Relaxed point defects in Ba2ZnNiO5 (Amm2)

Each is one defect in a periodic cell, named by the atoms that it adds and removes. Nearby atoms may have rearranged, and its site needn't be the most stable one. Unless it was free, the lattice is the bulk crystal's, which may come from another functional.

One O vacancy (Ba16Ni8O39Zn8), relaxed in r2SCAN+U:
71
Lattice="9.3917 -5.7542 0 -18.7835 0 0 0 5.7542 -9.7527" pbc="T T T"
Ba -7.351 0 -9.67
Ba 7.352 0 -9.669
Ba -2.105 0 -9.59
Ba 2.104 0 -9.591
O -11.956 2.841 -9.597
O -6.827 2.842 -9.598
O -2.563 2.912 -9.598
O 2.564 2.912 -9.598
O -9.391 1.624 -8.891
O 0 1.617 -8.927
O -9.392 4.138 -8.926
O 0 4.131 -8.891
Ni -10.657 2.872 -8.125
Ni -8.125 2.872 -8.125
Ni -1.265 2.882 -8.125
Ni 1.267 2.882 -8.126
Ba -14.086 2.877 -8.004
Ba -4.695 2.878 -8.005
O -4.655 0 -7.741
O 4.656 0.001 -7.741
O -11.637 1.557 -7.255
O -7.145 1.557 -7.255
O -2.268 1.578 -7.253
O 2.269 1.578 -7.254
O -16.537 4.197 -7.256
O -11.66 4.176 -7.253
O -7.122 4.176 -7.254
O -2.246 4.197 -7.255
O -9.391 2.886 -6.774
O 0.001 2.868 -6.774
Zn -6.159 0 -6.584
Zn 6.16 0 -6.584
Ba -9.391 0 -6.5
Zn -3.173 0 -6.543
Ba 0 0 -6.499
Zn 3.174 0 -6.543
Ba -7.371 -2.865 -4.812
Ba -2.02 -2.889 -4.812
Ba 2.022 -2.889 -4.811
Ba 7.371 -2.865 -4.812
O -12.153 0 -4.776
O -6.629 -0.001 -4.777
O -2.572 0.001 -4.745
O 2.573 0 -4.746
O -9.392 -1.247 -3.992
O 0 -1.246 -4.036
O -9.391 1.247 -3.992
O 0 1.246 -4.035
Ni -10.696 0 -3.314
Ni -8.087 0 -3.315
Ni -1.265 0 -3.26
Ni 1.266 0 -3.26
Ba -14.118 0 -3.081
Ba -4.665 0 -3.081
O -4.696 -2.877 -2.716
O 4.696 -2.876 -2.716
O -2.267 -1.309 -2.404
O 2.267 -1.309 -2.404
O -16.517 1.309 -2.404
O -2.267 1.308 -2.404
O -11.51 -1.301 -2.26
O -7.272 -1.301 -2.262
O -11.511 1.3 -2.26
O -7.27 1.3 -2.263
O 0 0 -1.906
Zn -12.519 -2.851 -1.667
Zn -6.263 -2.851 -1.667
Zn -3.128 -2.904 -1.668
Zn 3.129 -2.903 -1.667
Ba -9.391 -2.958 -1.607
Ba 0.001 -2.797 -1.607
